Relaxed crystal structures

K2NiMo2O8 (Cmce), relaxed in r2SCAN+U:
{"group": "Cmce", "cell": {"a": 8.465, "b": 19.031, "c": 10.88}, "sites": [["K", "8e", 0.25, 0.2135, 0.25], ["K", "8f", 0, 0.1306, 0.5688], ["Ni", "8d", 0.1789, 0, 0], ["Mo", "8f", 0, 0.0304, 0.2831], ["Mo", "8f", 0, 0.157, 0.9685], ["O", "8f", 0, 0.0029, 0.8731], ["O", "8f", 0, 0.1221, 0.2921], ["O", "8f", 0, 0.1842, 0.8136], ["O", "8f", 0, 0.233, 0.0603], ["O", "16g", 0.1627, 0.0027, 0.6358], ["O", "16g", 0.176, 0.1091, 0.0041]]}

Na2Ni2TeO6 (Pnma), relaxed in r2SCAN+U:
{"group": "Pbnm", "cell": {"a": 8.971, "b": 5.226, "c": 11.066}, "sites": [["Te", "4a", 0, 0, 0], ["Ni", "8d", 0.3337, 0.0023, -0.0053], ["O", "8d", 0.0024, 0.6882, 0.0963], ["O", "8d", 0.1592, 0.1587, 0.0922], ["O", "8d", 0.844, 0.1517, 0.0999], ["Na", "4c", 0.3588, -0.0353, 0.25], ["Na", "4c", 0.6648, 0.3243, 0.25]]}

NaNi2TeO6 (C2221), relaxed in r2SCAN+U:
{"group": "C222_1", "cell": {"a": 8.774, "b": 5.184, "c": 11.466}, "sites": [["Te", "4a", -0.1531, 0, 0], ["Ni", "4a", 0.1757, 0, 0], ["Ni", "4a", 0.5118, 0, 0], ["O", "8c", 0.9995, 0.8424, 0.0948], ["O", "8c", 0.1747, 0.355, 0.0875], ["O", "8c", 0.8535, 0.327, 0.0868], ["Na", "4b", 0, 0.5165, 0.25]]}

NaNi2SbO6 (C2/m), relaxed in r2SCAN+U:
{"group": "C2/m", "cell": {"a": 5.256, "b": 8.585, "c": 5.828, "beta": 104.38}, "sites": [["Na", "2d", 0, 0.5, 0.5], ["Sb", "2a", 0, 0, 0], ["Ni", "4g", 0, 0.3323, 0], ["O", "4i", 0.2997, 0, 0.828], ["O", "8j", 0.297, 0.3293, 0.8158]]}

NaNi2TeO6 (C2), relaxed in r2SCAN+U:
{"group": "C2", "cell": {"a": 5.186, "b": 8.777, "c": 5.704, "beta": 88.46}, "sites": [["Na", "2b", 0, 0, 0.5], ["Ni", "2a", 0, 0.009, 0], ["Te", "2a", 0, 0.3442, 0], ["Ni", "2a", 0, 0.673, 0], ["O", "4c", 0.8368, 0.4968, 0.1907], ["O", "4c", 0.3499, 0.672, 0.176], ["O", "4c", 0.3219, 0.3507, 0.1743]]}

NaNi2TeO6 (C2), relaxed in r2SCAN+U:
{"group": "C2", "cell": {"a": 5.208, "b": 8.791, "c": 5.973, "beta": 108.73}, "sites": [["Na", "2b", 0, 0.52, 0.5], ["Ni", "2a", 0, 0.0037, 0], ["Te", "2a", 0, 0.3385, 0], ["Ni", "2a", 0, 0.6688, 0], ["O", "4c", 0.7792, 0.4916, 0.8046], ["O", "4c", 0.2869, 0.6663, 0.8264], ["O", "4c", 0.2599, 0.3465, 0.8246]]}

NaNiTc2O6 (C2/m), relaxed in r2SCAN+U:
{"group": "C2/m", "cell": {"a": 5.278, "b": 8.53, "c": 6.192, "beta": 111.81}, "sites": [["Na", "2d", 0, 0.5, 0.5], ["Ni", "2a", 0, 0, 0], ["Tc", "4g", 0, 0.3522, 0], ["O", "4i", 0.2466, 0, 0.7814], ["O", "8j", 0.2461, 0.3296, 0.8299]]}

Na7Ni12Te6O36 (P2), relaxed in r2SCAN+U:
{"group": "P2", "cell": {"a": 15.634, "b": 8.835, "c": 5.982, "beta": 109.51}, "sites": [["Na", "1b", 0, 0.53, 0.5], ["Na", "1b", 0, 0.1454, 0.5], ["Na", "2e", 0.1909, 0.0021, 0.4991], ["Na", "2e", 0.3305, 0.5122, 0.4987], ["Na", "1d", 0.5, 0.0105, 0.5], ["Ni", "1a", 0, -0.0036, 0], ["Ni", "2e", 0.1665, 0.495, -0.0045], ["Ni", "2e", 0.3341, -0.0039, -0.0018], ["Ni", "1c", 0.5, 0.4957, 0], ["Ni", "1a", 0, 0.6634, 0], ["Ni", "2e", 0.1676, 0.1612, -0.0004], ["Ni", "2e", 0.3333, 0.6611, 0.0027], ["Ni", "1c", 0.5, 0.1605, 0], ["Te", "1a", 0, 0.3303, 0], ["Te", "2e", 0.1666, 0.83, -0.0068], ["Te", "2e", 0.3339, 0.3301, 0.003], ["Te", "1c", 0.5, 0.8298, 0], ["O", "2e", 0.0925, 0.99, 0.8012], ["O", "2e", 0.2589, 0.483, 0.8078], ["O", "2e", 0.4256, 0.9826, 0.8032], ["O", "2e", 0.5921, 0.4836, 0.8021], ["O", "2e", 0.759, 0.9876, 0.816], ["O", "2e", 0.9245, 0.4832, 0.8099], ["O", "2e", 0.0915, 0.6688, 0.8154], ["O", "2e", 0.2627, 0.1589, 0.8225], ["O", "2e", 0.4279, 0.658, 0.8271], ["O", "2e", 0.5934, 0.1573, 0.8272], ["O", "2e", 0.7598, 0.6697, 0.8216], ["O", "2e", 0.9279, 0.1573, 0.8193], ["O", "2e", 0.0794, 0.3251, 0.8106], ["O", "2e", 0.2529, 0.8394, 0.8197], ["O", "2e", 0.4193, 0.339, 0.826], ["O", "2e", 0.5857, 0.8389, 0.8248], ["O", "2e", 0.7502, 0.3294, 0.8215], ["O", "2e", 0.9181, 0.8427, 0.8267]]}

Na2NiSn2O6 (C2/m), relaxed in r2SCAN+U:
{"group": "C2/m", "cell": {"a": 5.364, "b": 9.377, "c": 5.717, "beta": 106.24}, "sites": [["Na", "4h", 0, 0.1582, 0.5], ["Ni", "2a", 0, 0, 0], ["Sn", "4g", 0, 0.3352, 0], ["O", "4i", 0.272, 0, 0.8076], ["O", "8j", 0.2721, 0.3262, 0.8002]]}

Na4Ni2Sn5O14 (C2), relaxed in r2SCAN+U:
{"group": "C2", "cell": {"a": 5.412, "b": 21.766, "c": 5.846, "beta": 108.69}, "sites": [["Na", "2b", 0, 0.066, 0.5], ["Na", "2b", 0, 0.6402, 0.5], ["Na", "2b", 0, 0.7879, 0.5], ["Na", "2b", 0, 0.3624, 0.5], ["Ni", "2a", 0, 0.1387, 0], ["Ni", "2a", 0, 0.8525, 0], ["Sn", "2a", 0, -0.0052, 0], ["Sn", "2a", 0, 0.2798, 0], ["Sn", "2a", 0, 0.422, 0], ["Sn", "2a", 0, 0.5685, 0], ["Sn", "2a", 0, 0.7106, 0], ["O", "4c", 0.2665, -0.0029, 0.8079], ["O", "4c", 0.2756, 0.1377, 0.7994], ["O", "4c", 0.266, 0.2815, 0.8067], ["O", "4c", 0.2635, 0.4241, 0.8174], ["O", "4c", 0.2688, 0.5671, 0.808], ["O", "4c", 0.2572, 0.7106, 0.8052], ["O", "4c", 0.2782, 0.8509, 0.7983]]}

Na6Ni3Sn7O20 (P-1), relaxed in r2SCAN+U:
{"group": "P-1", "cell": {"a": 5.408, "b": 15.545, "c": 5.737, "alpha": 75.9, "beta": 82.25, "gamma": 90.44}, "sites": [["Sn", "1a", 0, 0, 0], ["Sn", "2i", 0.5037, 0.1017, 0.0093], ["Ni", "2i", 0.0027, 0.2009, 0.9955], ["Sn", "2i", 0.4973, 0.3014, 0.0002], ["Sn", "2i", 0.003, 0.3996, 0.0004], ["Ni", "1e", 0.5, 0.5, 0], ["Na", "2i", 0.2369, 0.1432, 0.5013], ["Na", "2i", 0.7647, 0.2472, 0.5011], ["Na", "2i", 0.7375, 0.4524, 0.4998], ["O", "2i", 0.6388, 0.9808, 0.1922], ["O", "2i", 0.1436, 0.0832, 0.1866], ["O", "2i", 0.6265, 0.1847, 0.2032], ["O", "2i", 0.1377, 0.2817, 0.1902], ["O", "2i", 0.648, 0.3797, 0.1991], ["O", "2i", 0.126, 0.4837, 0.1994], ["O", "2i", 0.6368, 0.5811, 0.1921], ["O", "2i", 0.1478, 0.6791, 0.1988], ["O", "2i", 0.6215, 0.7835, 0.2008], ["O", "2i", 0.1388, 0.8825, 0.1898]]}

Na6Ni3Sn7O20 (P-1), relaxed in r2SCANh:
{"group": "P-1", "cell": {"a": 5.388, "b": 15.493, "c": 5.72, "alpha": 75.97, "beta": 82.31, "gamma": 90.42}, "sites": [["Sn", "1a", 0, 0, 0], ["Sn", "2i", 0.5037, 0.1017, 0.0095], ["Ni", "2i", 0.0027, 0.2009, 0.9958], ["Sn", "2i", 0.4972, 0.3014, 0.0003], ["Sn", "2i", 0.003, 0.3996, 0.0004], ["Ni", "1e", 0.5, 0.5, 0], ["Na", "2i", 0.2367, 0.1434, 0.5015], ["Na", "2i", 0.7654, 0.2471, 0.5013], ["Na", "2i", 0.737, 0.4526, 0.4999], ["O", "2i", 0.639, 0.9809, 0.1912], ["O", "2i", 0.1438, 0.0834, 0.1857], ["O", "2i", 0.6267, 0.1849, 0.2024], ["O", "2i", 0.138, 0.2819, 0.1895], ["O", "2i", 0.6483, 0.3799, 0.1983], ["O", "2i", 0.1263, 0.4839, 0.1984], ["O", "2i", 0.6371, 0.5813, 0.1912], ["O", "2i", 0.1482, 0.6792, 0.1978], ["O", "2i", 0.6219, 0.7836, 0.1995], ["O", "2i", 0.1391, 0.8826, 0.1887]]}

Na6Ni3Sn7O20 (P21/m), relaxed in r2SCAN+U:
{"group": "P2_1/m", "cell": {"a": 5.399, "b": 11.184, "c": 15.522, "beta": 90.43}, "sites": [["Sn", "2a", 0, 0, 0], ["Sn", "4f", 0.5052, 0.0039, 0.1027], ["Ni", "4f", 0.0019, 0.9969, 0.2006], ["Sn", "4f", 0.4974, -0.0003, 0.3015], ["Sn", "4f", 0.0028, -0.0003, 0.3997], ["Ni", "2d", 0.5, 0, 0.5], ["Na", "2e", 0.3061, 0.25, 0.1854], ["Na", "2e", 0.8372, 0.25, 0.2915], ["Na", "2e", 0.8105, 0.25, 0.4959], ["Na", "2e", 0.3346, 0.25, 0.5913], ["Na", "2e", 0.3076, 0.25, 0.7968], ["Na", "2e", 0.8299, 0.25, 0.9029], ["O", "4f", 0.6665, 0.095, 0.9984], ["O", "4f", 0.1706, 0.0915, 0.1002], ["O", "4f", 0.6567, 0.0995, 0.2031], ["O", "4f", 0.1652, 0.0934, 0.2989], ["O", "4f", 0.6771, 0.098, 0.3977], ["O", "4f", 0.1551, 0.0984, 0.5016], ["O", "4f", 0.6647, 0.0953, 0.5984], ["O", "4f", 0.177, 0.0987, 0.6969], ["O", "4f", 0.6506, 0.0997, 0.8017], ["O", "4f", 0.1663, 0.0944, 0.8998]]}

Na6Ni3Sn7O20 (Pm), relaxed in r2SCAN+U:
{"group": "Pm", "cell": {"a": 10.738, "b": 3.095, "c": 12.918, "beta": 92.26}, "sites": [["Na", "1a", 0, 0, 0], ["Na", "1b", 0.4947, 0.5, -0.0045], ["Na", "1a", 0.5064, 0, 0.262], ["Na", "1a", 0.4653, 0, 0.7471], ["Na", "1b", 0.035, 0.5, 0.2564], ["Na", "1b", 0.9758, 0.5, 0.7428], ["Ni", "1a", 0.0187, 0, 0.488], ["Ni", "1b", 0.4772, 0.5, 0.4985], ["Ni", "1a", 0.2762, 0, 0.3768], ["Sn", "1a", 0.27, 0, 0.1148], ["Sn", "1a", 0.7244, 0, 0.8831], ["Sn", "1b", 0.7689, 0.5, 0.112], ["Sn", "1b", 0.2227, 0.5, 0.883], ["Sn", "1a", 0.7221, 0, 0.6072], ["Sn", "1b", 0.7679, 0.5, 0.3854], ["Sn", "1b", 0.2261, 0.5, 0.6034], ["O", "1b", 0.1599, 0.5, 0.0406], ["O", "1b", 0.8361, 0.5, 0.9488], ["O", "1a", 0.6588, 0, 0.0429], ["O", "1a", 0.3371, 0, 0.9446], ["O", "1b", 0.3919, 0.5, 0.1395], ["O", "1b", 0.6056, 0.5, 0.8495], ["O", "1a", 0.8869, 0, 0.144], ["O", "1a", 0.102, 0, 0.8506], ["O", "1a", 0.1826, 0, 0.2448], ["O", "1a", 0.8096, 0, 0.7452], ["O", "1b", 0.6806, 0.5, 0.2479], ["O", "1b", 0.3075, 0.5, 0.7449], ["O", "1b", 0.1337, 0.5, 0.4564], ["O", "1b", 0.8358, 0.5, 0.5475], ["O", "1a", 0.6534, 0, 0.4459], ["O", "1a", 0.3498, 0, 0.5528], ["O", "1b", 0.3935, 0.5, 0.3697], ["O", "1b", 0.5963, 0.5, 0.6222], ["O", "1a", 0.8928, 0, 0.3702], ["O", "1a", 0.101, 0, 0.6272]]}
